Relaxed crystal structures

Fe2SiB2 (Cmmm), relaxed in r2SCAN:
{"group": "Cmmm", "cell": {"a": 2.91, "b": 10.435, "c": 2.798}, "sites": [["Si", "2a", 0, 0, 0], ["Fe", "4j", 0, 0.365, 0.5], ["B", "4i", 0, 0.205, 0]]}
